Relaxed structures from a DFT study of one CO2 molecule in hydrogenated amorphous silicon, with 10% H (modelled as H12Si108)

They can include metastable forms, forms that only their symmetry keeps from distorting, and reference structures, such as a clean host or a free molecule. Many lattices were held, and may come from another functional. Learned potentials proposed many of the starting structures, and made any amorphous part.

A cell of the film with one added CO2 (1 C, 12 H, 2 O and 108 Si atoms), relaxed in r2SCAN+rVV10:
123
Lattice="13.5812 -0.2064 0.2481 -0.2071 13.0532 -0.1402 0.2477 -0.1381 13.3765" pbc="T T T"
Si 1.158 11.147 0.073
Si 12.256 0.36 0.338
O 12.682 5.831 0.592
Si 8.382 11.336 0.617
Si 2.149 7.181 0.72
H 5.883 4.348 0.891
Si 4.76 9.826 0.854
H 2.322 3.298 0.952
H 10.243 5.118 1.012
C 13.186 4.893 1.07
Si 3.257 11.637 1.106
Si 4.073 0.833 1.242
O 0.109 4.173 1.32
Si 10.435 12.159 1.4
Si 8.166 2.127 1.848
Si 0.07 1.073 1.891
Si 2.19 2.133 1.875
Si 7.662 8.303 2.009
Si 6.716 10.535 2.042
Si 3.864 8.035 2.106
Si 11.738 8.585 2.067
Si 0.197 11.824 2.124
Si 5.983 4.725 2.339
Si 0.354 7.655 2.369
Si 10.036 5.261 2.486
Si 5.977 1.29 2.615
Si 11.684 10.803 2.835
Si 9.869 0.821 2.868
Si 5.813 6.962 2.857
Si 9.794 7.557 2.928
Si 8.121 4.128 3.106
Si 2.154 11.164 3.131
Si 11.959 1.852 3.517
Si 2.144 8.836 3.494
Si 6.249 12.295 3.544
Si 4.956 3.155 3.779
Si 11.755 4.199 3.799
Si 0.009 5.899 3.921
Si 2.641 3.029 3.995
Si 8.39 12.651 4.315
Si 2.276 5.347 4.397
Si 11.461 11.537 5.05
Si 9.53 8.307 5.108
Si 2.709 12.211 5.096
Si 5.87 6.509 5.195
Si 9.261 10.671 5.334
Si 8.498 4.496 5.471
Si 5.007 11.874 5.47
Si 12.046 0.789 5.6
Si 2.323 1.389 5.681
Si 10.66 3.935 5.839
Si 2.488 8.642 5.811
Si 5.387 4.21 5.875
Si 8.015 6.703 6.103
Si 12.868 6.71 6.157
Si 8.309 0.937 6.332
Si 11.484 8.494 6.43
Si 4.632 7.949 6.536
Si 12.834 10.453 6.522
Si 1.647 10.727 6.532
Si 5.677 9.967 6.631
Si 0.243 1.6 6.743
Si 7.2 3.005 6.738
Si 10.378 1.861 6.81
Si 1.989 5.263 6.759
Si 1.135 7.407 7.196
Si 7.896 10.308 7.24
Si 11.951 4.995 7.381
Si 0.277 3.867 7.486
Si 4.978 12.805 7.641
Si 3.459 1.267 7.71
Si 4.05 4.843 7.747
Si 8.108 12.462 7.968
Si 7.521 6.607 8.443
Si 12.158 11.515 8.499
Si 5.107 6.764 8.622
Si 10.773 8.242 8.64
Si 4.641 10.684 8.629
Si 2.305 10.786 8.8
Si 8.489 8.702 8.89
Si 13.614 0.365 9.133
Si 7.123 2.64 9.07
Si 4.089 2.973 9.106
Si 10.114 12.544 9.061
Si 10.44 1.878 9.194
Si 0.943 8.799 9.169
Si 11.089 6.04 9.275
Si 2.245 0.162 9.422
Si 6.708 0.412 9.368
H 5.709 3.267 9.547
Si 12.339 9.542 9.733
Si 0.245 4.017 9.812
Si 8.968 5.446 10.056
Si 12.414 2 10.391
Si 8.83 3.122 10.556
H 0.361 12.49 10.737
Si 5.697 10.486 10.757
Si 3.194 1.809 10.949
Si 12.754 5.732 10.874
Si 4.652 6.888 11.031
Si 7.993 9.656 10.954
Si 9.627 11.42 11.029
Si 1.003 7.438 11.066
H 8.75 6.229 11.316
Si 6.123 12.709 11.385
Si 1.867 3.677 11.459
H 5.884 6.191 11.53
Si 11.64 10.313 11.788
Si 2.661 5.909 11.905
H 11.991 5.218 12.032
Si 4.373 9.041 12.041
Si 13.413 11.75 12.27
Si 4.91 1.277 12.446
Si 8.48 -0.25 12.468
H 5.748 2.522 12.478
H 11.374 7.298 12.521
Si 11.514 1.981 12.602
H 0.921 3.347 12.558
Si 2.001 8.887 12.681
Si 9.139 1.991 12.79
H 11.966 3.27 13.199
Si 11.069 8.571 13.23
Si 8.715 8.951 13.174

A cell of the film with one added CO2 (1 C, 12 H, 2 O and 108 Si atoms), relaxed in r2SCAN+rVV10:
123
Lattice="13.5812 -0.2064 0.2481 -0.2071 13.0532 -0.1402 0.2477 -0.1381 13.3765" pbc="T T T"
Si 1.203 11.129 0.083
Si 12.284 0.327 0.367
Si 8.423 11.311 0.632
O 12.086 5.781 0.747
Si 2.171 7.134 0.693
Si 4.796 9.823 0.878
H 6.004 4.268 0.967
H 2.152 3.394 1.052
Si 3.288 11.646 1.12
Si 4.06 0.867 1.256
H 9.974 4.696 1.357
Si 10.468 12.122 1.429
Si 0.074 1.053 1.927
Si 8.185 2.117 1.914
Si 2.153 2.168 1.912
Si 7.705 8.266 2.006
Si 3.886 8.002 2.092
Si 11.777 8.548 2.072
Si 6.762 10.504 2.06
Si 0.231 11.799 2.137
Si 0.371 7.577 2.324
Si 6.011 4.683 2.409
Si 5.98 1.267 2.636
Si 9.98 5.17 2.75
Si 9.888 0.787 2.891
Si 5.841 6.934 2.857
Si 9.826 7.514 2.936
Si 11.724 10.763 2.861
Si 2.189 11.132 3.133
Si 8.077 4.034 3.322
Si 11.965 1.813 3.546
Si 2.153 8.792 3.471
Si 6.283 12.271 3.556
Si 4.964 3.117 3.826
Si 11.813 4.149 3.848
Si 0.057 5.853 3.9
Si 2.654 3.012 4.038
Si 2.333 5.341 4.389
Si 8.413 12.64 4.352
Si 9.581 8.294 5.117
Si 11.498 11.5 5.071
Si 2.762 12.182 5.091
Si 5.916 6.484 5.2
Si 9.295 10.653 5.356
Si 5.058 11.848 5.49
Si 12.072 0.747 5.624
Si 8.556 4.452 5.63
Si 2.367 1.351 5.698
Si 2.533 8.627 5.794
Si 10.739 3.895 5.912
Si 5.436 4.184 5.907
Si 8.06 6.694 6.106
Si 12.912 6.664 6.156
Si 8.343 0.932 6.371
Si 4.679 7.931 6.541
Si 11.533 8.452 6.456
Si 12.874 10.425 6.545
Si 1.693 10.714 6.526
Si 0.285 1.552 6.738
Si 5.733 9.945 6.658
Si 7.222 2.98 6.841
Si 2.056 5.266 6.752
Si 10.424 1.824 6.858
Si 1.178 7.402 7.186
Si 7.954 10.291 7.273
Si 0.37 3.817 7.438
Si 12.03 4.969 7.445
Si 3.507 1.255 7.728
Si 5.028 12.797 7.655
Si 4.103 4.836 7.769
Si 8.147 12.45 7.999
Si 7.584 6.603 8.435
Si 12.196 11.503 8.517
Si 5.17 6.755 8.635
Si 4.694 10.675 8.647
Si 10.851 8.198 8.684
Si 2.361 10.805 8.788
Si 8.564 8.683 8.916
Si 13.643 0.363 9.146
Si 4.085 2.969 9.139
Si 1.019 8.835 9.139
Si 10.155 12.543 9.083
Si 10.478 1.873 9.237
Si 7.125 2.612 9.156
Si 2.277 0.162 9.43
Si 6.741 0.38 9.412
Si 11.178 5.998 9.373
H 5.703 3.224 9.626
Si 0.406 3.957 9.746
Si 12.399 9.537 9.759
Si 9.001 5.432 10.055
Si 12.47 2.027 10.41
Si 8.86 3.117 10.598
Si 13.043 5.728 10.771
Si 5.753 10.471 10.776
H 0.463 12.593 10.787
Si 3.206 1.791 10.991
Si 1.192 7.466 10.999
Si 8.056 9.652 10.969
Si 4.757 6.875 11.051
Si 9.663 11.441 11.051
H 8.681 6.258 11.257
Si 6.164 12.687 11.431
Si 1.908 3.673 11.521
H 6.011 6.209 11.537
Si 11.706 10.399 11.781
Si 2.771 5.886 11.898
H 12.764 5.027 12.032
Si 4.444 9.023 12.065
Si 13.498 11.787 12.283
H 11.612 7.52 12.398
Si 8.525 -0.24 12.51
Si 4.941 1.262 12.462
H 5.777 2.508 12.485
Si 11.58 1.971 12.637
H 0.932 3.477 12.637
O 10.481 5.328 12.725
Si 2.074 8.876 12.686
Si 9.193 2.008 12.842
Si 11.16 8.671 13.228
Si 8.783 8.93 13.174
H 12.13 3.18 13.314
C 11.414 5.474 13.415

A cell of the film with one added CO2 (1 C, 12 H, 2 O and 108 Si atoms), relaxed in r2SCAN+rVV10:
123
Lattice="13.2892 -0.4095 0.0703 -0.408 13.0607 -0.1195 0.0644 -0.1199 13.4596" pbc="T T T"
Si 1.006 12.875 -0.031
Si 4.344 8.371 0.41
Si 9.907 10.542 0.364
Si 10.622 8.281 0.452
Si 4.524 11.732 0.453
Si 6.631 12.68 0.466
Si 1.471 3.194 0.773
Si 8.904 6.66 0.799
Si 7.603 10.561 0.763
Si 3.59 0.495 0.865
Si 9.88 2.308 0.941
Si 4.305 6.1 0.985
Si 7.535 1.919 1.181
Si 10.239 4.643 1.442
Si 12.637 4.78 1.485
Si 0.436 1.253 1.644
Si 1.461 9.9 1.927
Si 3.846 10.067 1.975
Si 11.446 1.03 2.172
Si 10.745 11.723 2.213
Si 11.571 8.322 2.578
Si 7.898 7.375 2.839
Si 2.136 4.008 2.871
Si 12.615 10.38 2.866
Si 6.371 3.142 3.017
Si 3.213 6.07 3.016
Si 7.422 9.811 2.967
Si 12.855 6.434 3.125
Si 1.669 7.844 3.136
Si 3.734 0.546 3.206
Si 1.494 0.594 3.745
Si 4.067 2.802 3.651
Si 10.137 4.231 3.781
Si 5.261 10.075 3.846
Si 6.803 5.44 3.87
Si 9.149 11.26 3.919
Si 11.538 2.376 4.116
Si 9.82 7.904 4.068
Si 0.423 3.554 4.504
Si 4.261 12.055 4.646
Si 0.028 11.876 4.686
Si 11.072 6.1 4.775
Si 4.77 6.196 4.816
Si 7.292 2.15 5.012
H 2.981 11.364 5.04
Si 8.805 0.193 5.244
Si 8.302 4.259 5.246
Si 2.305 8.49 5.313
Si 4.741 8.454 5.476
Si 9.889 9.683 5.525
Si -0.143 5.524 5.602
Si 1.351 1.814 5.782
Si 10.866 1.117 5.967
Si 3.583 2.927 6.001
Si 0.87 10.174 5.994
Si 12.757 -0.214 6.55
Si 1.65 6.627 6.541
Si 3.524 5.223 6.6
Si 5.43 -0.197 6.848
Si 5.683 2.085 6.8
Si 7.986 10.06 6.828
Si 11.931 9.38 6.861
Si 11.311 5.531 7.044
Si 7.277 12.308 6.965
Si 9 5.133 7.329
Si 6.272 8.557 7.408
Si 1.742 10.962 7.976
Si 10.438 1.753 8.17
O 0.858 3.499 8.236
Si 11.909 7.453 8.19
Si 11.744 11.257 8.224
H 0.934 12.177 8.303
Si 7.478 6.676 8.408
Si 3.889 11.73 8.43
Si 9.462 10.865 8.468
Si 0.83 7.332 8.594
Si 9.121 -0.032 8.871
Si 6.74 2.712 8.862
Si 8.962 3.417 8.923
H 11.699 1.673 8.966
Si 3.894 5.376 8.954
Si 5.27 9.929 9.053
C 0.271 3.699 9.229
Si 6.128 4.941 9.34
H 3.125 4.176 9.394
H 0.819 6.232 9.608
Si 1.583 9.264 9.591
H 3.312 2.399 9.989
H 11.148 5.332 10.034
Si 10.957 6.803 10.232
O 12.978 3.488 10.29
Si 8.736 7.454 10.333
Si 8.905 9.793 10.424
Si 3.705 9.037 10.468
Si 2.947 12.504 10.534
Si 12.295 11.23 10.56
H 0.866 1.461 10.799
Si 6.242 1.651 10.928
Si 3.811 6.792 10.906
Si 6.684 10.44 10.858
Si 3.943 1.634 11.102
Si 9.394 0.035 11.214
Si 1.129 0.053 11.226
Si 9.105 3.702 11.32
Si 0.069 9.725 11.324
Si 5.798 5.702 11.506
Si 6.784 12.692 11.595
Si 10.252 11.223 11.678
H 9.704 4.982 11.789
H 11.852 1.933 11.909
H 0.437 5.303 11.913
Si 3.461 10.754 12.049
Si 10.374 1.926 12.121
Si 12.124 7.508 12.162
Si 7.575 7 12.36
Si 7.191 3.018 12.626
Si 6.403 9.034 12.765
H 0.835 3.586 13.023
Si 0.305 6.298 13.015
Si 2.672 6.797 12.978
Si 1.381 10.445 13.139
Si 5.25 4.205 13.208
Si 3.642 2.466 13.256

A cell of the film with one added CO2 (1 C, 12 H, 2 O and 108 Si atoms), relaxed in r2SCAN+rVV10:
123
Lattice="13.2892 -0.4095 0.0703 -0.408 13.0607 -0.1195 0.0644 -0.1199 13.4596" pbc="T T T"
O 11.929 12.242 0.033
Si 1.191 12.942 0
O 12.31 10.045 0.161
Si 9.656 10.393 0.341
Si 10.515 8.19 0.389
Si 4.259 8.368 0.387
Si 4.594 11.751 0.446
Si 6.69 12.694 0.494
C 12.288 11.21 0.647
Si 1.557 3.199 0.837
Si 8.856 6.566 0.801
Si 7.427 10.485 0.801
Si 3.735 0.547 0.91
Si 9.944 2.26 0.955
Si 4.249 6.097 0.977
Si 7.582 1.928 1.208
Si 10.236 4.594 1.46
Si 12.606 4.893 1.451
Si 0.54 1.265 1.715
Si 1.547 9.896 1.872
Si 3.883 10.098 1.971
Si 11.493 0.954 2.207
Si 10.391 11.71 2.23
Si 11.51 8.447 2.463
Si 12.616 10.547 2.61
Si 2.114 4.038 2.941
Si 7.933 7.334 2.874
Si 6.381 3.148 3.042
Si 3.214 6.081 3.037
Si 12.848 6.6 3.002
Si 7.364 9.742 3.01
Si 1.692 7.867 3.112
Si 3.804 0.565 3.249
Si 4.072 2.828 3.701
Si 1.575 0.643 3.803
Si 10.164 4.223 3.802
Si 6.81 5.439 3.898
Si 5.224 10.04 3.882
Si 8.999 11.233 4.015
Si 11.518 2.331 4.131
Si 9.891 7.882 4.059
Si 0.393 3.506 4.555
Si -0.014 11.925 4.56
Si 11.252 6.072 4.674
Si 4.296 12.051 4.675
Si 4.772 6.202 4.826
Si 7.289 2.156 5.044
H 2.994 11.387 5.052
Si 8.776 0.199 5.315
Si 8.32 4.258 5.255
Si 2.244 8.475 5.314
Si 4.685 8.442 5.513
Si 9.865 9.646 5.542
Si 1.371 1.808 5.863
Si 13.098 4.938 5.904
Si 0.813 10.205 5.898
Si 10.856 1.112 6.001
Si 3.589 2.941 6.057
Si 12.749 -0.228 6.534
Si 1.607 6.592 6.535
Si 3.52 5.242 6.603
Si 5.688 2.089 6.831
Si 11.915 9.404 6.847
Si 7.968 10.045 6.85
Si 5.448 -0.194 6.874
Si 11.229 5.63 7.024
Si 7.284 12.305 7.043
Si 8.954 5.151 7.342
Si 6.244 8.55 7.416
Si 1.718 10.973 7.899
Si 10.474 1.78 8.203
Si 11.915 7.49 8.187
Si 11.758 11.259 8.239
H 0.914 12.176 8.282
Si 7.414 6.658 8.424
Si 3.863 11.736 8.413
Si 9.471 10.859 8.473
Si 0.826 7.315 8.59
Si 9.17 -0.027 8.906
Si 6.754 2.696 8.888
Si 8.969 3.427 8.933
H 11.757 1.808 8.975
Si 3.837 5.363 8.955
Si 5.269 9.947 9.038
H 2.962 4.21 9.331
Si 6.071 4.902 9.341
Si 1.584 9.27 9.523
H 0.773 6.21 9.597
H 3.377 2.45 10.018
H 11.173 5.318 9.976
Si 10.943 6.787 10.198
Si 8.712 7.43 10.327
Si 3.699 9.047 10.424
Si 8.886 9.77 10.413
Si 2.955 12.518 10.517
Si 12.299 11.215 10.585
H 0.905 1.467 10.799
Si 3.792 6.801 10.888
Si 6.68 10.428 10.853
Si 6.278 1.634 10.961
Si 3.979 1.639 11.111
Si 9.442 0.001 11.236
Si 1.143 0.06 11.254
Si 9.116 3.698 11.335
Si 0.132 9.721 11.3
Si 5.773 5.701 11.491
Si 6.829 12.678 11.619
Si 10.24 11.161 11.715
H 11.871 2.003 11.844
H 9.742 4.968 11.803
H 0.336 5.2 11.806
Si 3.59 10.784 12.002
Si 10.402 1.918 12.117
Si 12.106 7.508 12.109
Si 7.552 6.968 12.363
Si 7.213 3.026 12.651
Si 6.318 8.985 12.733
Si 0.252 6.236 12.89
Si 2.619 6.756 12.941
Si 1.539 10.472 13.059
H 0.851 3.645 13.16
Si 5.272 4.231 13.212
Si 3.695 2.478 13.27
